Relaxed structures: Pmmn Cu3Al(100) on I4/mmm Ca4As2O(101)

3 cells of Cu3Al(100) on 2 of Ca4As2O(101), with [001] along [010]; the film is strained by +4.7% and +0.7% in the plane and −1.3% along its normal. The learned potential PET-MAD placed the film on the substrate, for up to three pairs of terminations. DFT then relaxed up to 6 Å on each side of the interface, with the rest of the substrate held and the rest of the film rigid, and the same atoms of each slab alone.

The interface (18 Al, 24 As, 48 Ca, 54 Cu and 12 O atoms), relaxed in r2SCAN+rVV10:
156
Lattice="4.5304 0 0 0 16.0123 0 0 0 50.4" pbc="T T F"
Ca 2.259 7.585 6.596
Ca 4.524 15.591 6.596
O 2.258 0.144 6.72
O 4.524 8.15 6.72
Ca 2.258 2.124 7.795
Ca 4.523 10.13 7.795
As 2.264 5.038 8.276
As 4.529 13.045 8.276
Ca 4.528 6.9 8.686
Ca 2.263 14.907 8.686
As 4.526 1.068 9.404
As 2.26 9.075 9.404
Ca 0.002 3.943 10.251
Ca 2.267 11.949 10.251
O 0 6.457 10.948
O 2.265 14.464 10.948
Ca 2.265 6.446 10.951
Ca 0 14.453 10.951
Ca 2.265 0.927 11.68
Ca 0 8.933 11.68
As 2.265 3.751 12.514
As 0 11.758 12.514
Ca 0 5.768 13.108
Ca 2.265 13.774 13.108
As 2.265 7.785 13.703
As 0 15.791 13.703
Ca 0 2.603 14.536
Ca 2.265 10.609 14.536
O 0 5.127 15.281
Ca 2.265 5.127 15.281
Ca 0 13.133 15.281
O 2.265 13.133 15.281
Ca 0 7.651 16.026
Ca 2.265 15.657 16.026
As 2.265 2.47 16.859
As 0 10.476 16.859
Ca 0 4.486 17.454
Ca 2.265 12.492 17.454
As 2.265 6.503 18.049
As 0 14.509 18.049
Ca 0 1.321 18.882
Ca 2.265 9.327 18.882
O 0 3.845 19.626
Ca 2.265 3.845 19.626
Ca 0 11.851 19.626
O 2.265 11.851 19.626
Ca 0 6.369 20.371
Ca 2.265 14.376 20.371
As 2.265 1.188 21.204
As 0 9.194 21.204
Ca 0 3.204 21.799
Ca 2.265 11.211 21.799
As 2.265 5.221 22.394
As 0 13.227 22.394
Ca 0 0.039 23.227
Ca 2.265 8.046 23.227
O 0 2.563 23.972
Ca 2.265 2.563 23.972
Ca 0 10.57 23.972
O 2.265 10.57 23.972
Ca 0 5.088 24.716
Ca 2.265 13.094 24.716
As 0 7.912 25.549
As 2.265 15.918 25.549
Ca 0 1.923 26.144
Ca 2.265 9.929 26.144
As 2.265 3.942 26.677
As 0 11.947 26.732
Ca 2.27 6.757 27.521
Ca 4.521 14.846 27.526
Ca 2.264 1.224 28.316
O 4.528 1.313 28.344
Ca 0.018 9.284 28.366
O 2.285 9.479 28.443
Ca 2.248 11.814 28.85
Ca 4.527 3.77 28.861
As 2.233 14.64 29.642
As 4.523 6.673 29.651
Ca 2.334 8.792 30.708
Ca 0.014 0.854 30.76
As 2.281 2.763 30.765
Ca 4.481 13.547 31.099
Ca 2.236 5.514 31.19
As 0.119 10.675 31.306
Al 2.018 2.576 33.297
Cu 4.228 9.221 33.379
Cu 1.929 10.603 33.413
Cu 4.257 6.547 33.532
Cu 4.224 11.917 33.489
Cu 1.986 15.921 33.549
Cu 4.283 3.94 33.597
Al 2.019 13.352 33.62
Cu 4.262 14.675 33.647
Cu 4.296 1.219 33.669
Al 1.999 7.821 33.652
Cu 2.004 5.236 33.842
Cu 2.701 9.3 35.54
Cu 2.691 1.244 35.574
Cu 0.461 2.591 35.597
Cu 2.714 3.804 35.626
Cu 0.387 7.958 35.579
Al 0.432 10.574 35.561
Cu 2.693 11.893 35.551
Cu 0.4 13.217 35.604
Al 0.352 5.287 35.66
Cu 2.695 6.638 35.728
Cu 2.711 14.605 35.671
Al 0.467 15.896 35.679
Cu 4.218 1.249 37.64
Cu 4.202 9.272 37.643
Cu 1.965 10.596 37.648
Cu 4.21 11.903 37.648
Al 1.957 13.241 37.644
Al 1.96 2.557 37.677
Cu 4.229 3.904 37.658
Cu 1.988 5.225 37.662
Cu 4.236 6.62 37.688
Al 1.935 7.963 37.663
Cu 4.234 14.564 37.68
Cu 1.995 15.932 37.695
Cu 2.703 1.252 39.71
Cu 0.433 2.581 39.714
Cu 2.703 3.91 39.709
Al 0.422 5.251 39.707
Cu 2.703 6.589 39.71
Cu 0.433 7.918 39.714
Cu 2.703 9.248 39.709
Al 0.422 10.588 39.707
Cu 2.703 11.927 39.71
Cu 0.433 13.255 39.714
Cu 2.703 14.585 39.709
Al 0.422 15.925 39.707
Cu 4.234 3.927 41.749
Cu 1.965 5.249 41.735
Cu 4.234 9.265 41.749
Cu 1.965 10.586 41.735
Cu 4.234 14.602 41.749
Cu 1.965 15.924 41.735
Cu 4.235 1.234 41.751
Al 1.98 2.582 41.763
Cu 4.235 6.572 41.751
Al 1.98 7.919 41.763
Cu 4.235 11.909 41.751
Al 1.98 13.257 41.763
Cu 2.682 1.237 43.782
Cu 0.419 2.581 43.774
Cu 2.683 3.924 43.783
Cu 2.682 6.574 43.782
Cu 0.419 7.919 43.774
Cu 2.683 9.261 43.783
Cu 2.682 11.912 43.782
Cu 0.419 13.256 43.774
Cu 2.683 14.598 43.783
Al 0.422 5.25 43.86
Al 0.422 10.587 43.86
Al 0.422 15.925 43.86

The strained slab of Pmmn Cu3Al(100) alone (18 Al and 54 Cu atoms), relaxed in r2SCAN+rVV10:
72
Lattice="4.5304 0 0 0 16.0123 0 0 0 24" pbc="T T F"
Al 1.981 2.576 6.814
Al 1.98 7.914 6.814
Al 1.981 13.251 6.814
Cu 4.257 1.254 6.902
Cu 4.256 3.899 6.902
Cu 1.996 5.245 6.915
Cu 4.256 6.592 6.902
Cu 4.256 9.236 6.902
Cu 1.996 10.583 6.915
Cu 4.256 11.929 6.902
Cu 4.256 14.574 6.902
Cu 1.997 15.92 6.915
Cu 2.7 1.26 8.923
Cu 0.435 2.577 8.947
Cu 2.7 3.893 8.923
Al 0.423 5.246 8.913
Cu 2.7 6.597 8.923
Cu 0.436 7.914 8.948
Cu 2.7 9.231 8.923
Al 0.423 10.583 8.913
Cu 2.701 11.935 8.923
Cu 0.436 13.252 8.947
Cu 2.7 14.569 8.923
Al 0.423 15.92 8.913
Cu 4.229 1.237 10.971
Al 1.973 2.576 10.979
Cu 4.23 3.917 10.97
Cu 1.982 5.246 10.97
Cu 4.23 6.574 10.971
Al 1.974 7.914 10.979
Cu 4.23 9.254 10.971
Cu 1.982 10.583 10.97
Cu 4.23 11.912 10.97
Al 1.973 13.251 10.979
Cu 4.23 14.591 10.971
Cu 1.982 15.921 10.97
Cu 2.709 1.247 13.021
Cu 0.438 2.576 13.025
Cu 2.708 3.906 13.02
Al 0.427 5.246 13.018
Cu 2.709 6.585 13.021
Cu 0.438 7.913 13.025
Cu 2.708 9.243 13.02
Al 0.427 10.584 13.018
Cu 2.709 11.922 13.021
Cu 0.438 13.251 13.025
Cu 2.708 14.581 13.02
Al 0.427 15.921 13.018
Cu 1.97 5.244 15.046
Cu 1.97 10.582 15.046
Cu 1.97 15.919 15.046
Cu 4.24 1.23 15.062
Al 1.985 2.577 15.075
Cu 4.239 3.923 15.06
Cu 4.24 6.567 15.062
Al 1.985 7.915 15.075
Cu 4.239 9.26 15.06
Cu 4.24 11.905 15.062
Al 1.985 13.252 15.075
Cu 4.239 14.598 15.06
Cu 2.687 1.232 17.093
Cu 0.425 2.577 17.085
Cu 2.688 3.919 17.094
Cu 2.687 6.569 17.093
Cu 0.425 7.914 17.085
Cu 2.688 9.257 17.094
Cu 2.687 11.907 17.093
Cu 0.425 13.252 17.085
Cu 2.688 14.594 17.094
Al 0.427 5.245 17.171
Al 0.427 10.583 17.171
Al 0.427 15.92 17.171

The interface (18 Al, 24 As, 48 Ca, 54 Cu and 12 O atoms), relaxed in r2SCAN+rVV10:
156
Lattice="4.5304 0 0 0 16.0123 0 0 0 50.4" pbc="T T F"
Ca 2.25 2.247 6.651
Ca 4.516 10.253 6.651
As 2.267 4.89 7.202
As 0.002 12.896 7.202
Ca 0 6.726 7.322
Ca 2.266 14.732 7.322
As 4.519 0.967 7.993
As 2.254 8.973 7.993
Ca 4.529 3.835 9.074
Ca 2.264 11.842 9.074
O 4.529 6.451 9.637
O 2.264 14.457 9.637
Ca 2.265 6.386 9.666
Ca 0 14.392 9.666
Ca 2.266 0.828 10.378
Ca 0.001 8.834 10.378
As 2.265 3.701 11.294
As 4.53 11.707 11.294
Ca 0 5.768 11.829
Ca 2.265 13.774 11.829
As 2.265 7.785 12.424
As 0 15.791 12.424
Ca 0 2.603 13.257
Ca 2.265 10.609 13.257
O 0 5.127 14.002
Ca 2.265 5.127 14.002
Ca 0 13.133 14.002
O 2.265 13.133 14.002
Ca 0 7.651 14.747
Ca 2.265 15.657 14.747
As 2.265 2.47 15.58
As 0 10.476 15.58
Ca 0 4.486 16.175
Ca 2.265 12.492 16.175
As 2.265 6.503 16.77
As 0 14.509 16.77
Ca 0 1.321 17.603
Ca 2.265 9.327 17.603
O 0 3.845 18.347
Ca 2.265 3.845 18.347
Ca 0 11.851 18.347
O 2.265 11.851 18.347
Ca 0 6.369 19.092
Ca 2.265 14.376 19.092
As 2.265 1.188 19.925
As 0 9.194 19.925
Ca 0 3.204 20.52
Ca 2.265 11.211 20.52
As 2.265 5.221 21.115
As 0 13.227 21.115
Ca 0 0.039 21.948
Ca 2.265 8.046 21.948
O 0 2.563 22.692
Ca 2.265 2.563 22.692
Ca 0 10.57 22.692
O 2.265 10.57 22.692
Ca 0 5.088 23.437
Ca 2.265 13.094 23.437
As 0 7.912 24.27
As 2.265 15.918 24.27
Ca 0 1.923 24.865
Ca 2.265 9.929 24.865
As 2.265 3.939 25.46
As 0 11.945 25.46
Ca 2.265 6.764 26.293
Ca 0 14.77 26.293
O 0.001 1.103 26.955
Ca 2.267 1.22 26.962
Ca 0.002 9.292 27.07
O 2.267 9.344 27.097
Ca 0.001 3.858 27.682
Ca 2.267 11.815 27.804
As 0.003 6.651 28.563
As 2.269 14.642 28.697
Ca 0.004 0.8 29.173
Ca 2.268 8.76 29.327
As 2.267 2.732 29.442
As 0.009 10.697 29.891
Ca 2.271 5.419 30.408
Ca 4.53 13.597 30.573
Ca 2.272 0.407 31.16
O 2.267 7.508 31.273
Ca 4.53 7.959 31.271
O 0.012 15.933 31.372
Al 0.015 10.856 33.048
Al 4.524 0.006 33.205
Cu 2.261 6.861 33.255
Cu 2.249 4.057 33.438
Al 4.528 5.362 33.427
Cu 2.275 12.157 33.416
Cu 4.519 2.733 33.501
Cu 2.291 9.548 33.473
Cu 4.52 13.385 33.559
Cu 2.271 14.697 33.577
Cu 2.273 1.438 33.689
Cu 0.053 8.27 33.853
Cu 2.947 5.482 35.449
Cu 0.643 1.405 35.512
Cu 0.711 4.094 35.524
Cu 0.708 6.663 35.505
Al 2.813 8.088 35.512
Cu 3.048 10.824 35.473
Cu 0.755 12.133 35.515
Cu 0.685 14.816 35.503
Cu 2.972 0.069 35.563
Al 2.975 2.855 35.562
Cu 0.779 9.662 35.575
Al 2.973 13.421 35.572
Cu 2.226 1.456 37.546
Cu 4.525 8.126 37.5
Al 4.507 0.105 37.588
Cu 4.519 2.771 37.584
Cu 2.217 4.143 37.572
Al 4.474 5.438 37.557
Cu 2.227 6.779 37.576
Cu 2.265 9.466 37.572
Al 4.496 10.827 37.595
Cu 2.236 12.105 37.577
Cu 0 13.467 37.576
Cu 2.229 14.781 37.573
Cu 2.974 0.114 39.622
Cu 0.713 1.444 39.616
Al 2.963 2.784 39.614
Cu 0.714 4.123 39.618
Cu 2.974 5.452 39.622
Cu 0.713 6.782 39.616
Al 2.963 8.122 39.614
Cu 0.714 9.46 39.618
Cu 2.974 10.789 39.622
Cu 0.713 12.119 39.616
Al 2.963 13.459 39.614
Cu 0.714 14.798 39.618
Cu 4.506 2.783 41.643
Cu 4.506 8.12 41.643
Cu 4.506 13.457 41.643
Al 4.521 0.116 41.671
Cu 2.245 1.461 41.656
Cu 2.245 4.106 41.658
Al 4.521 5.453 41.671
Cu 2.245 6.798 41.656
Cu 2.245 9.443 41.658
Al 4.521 10.79 41.671
Cu 2.245 12.136 41.656
Cu 2.245 14.78 41.658
Cu 2.961 0.115 43.681
Cu 0.694 1.457 43.69
Cu 0.692 4.108 43.689
Cu 2.961 5.452 43.681
Cu 0.694 6.795 43.69
Cu 0.692 9.445 43.689
Cu 2.961 10.79 43.681
Cu 0.694 12.132 43.69
Cu 0.692 14.783 43.689
Al 2.963 2.783 43.768
Al 2.963 8.121 43.768
Al 2.963 13.458 43.768
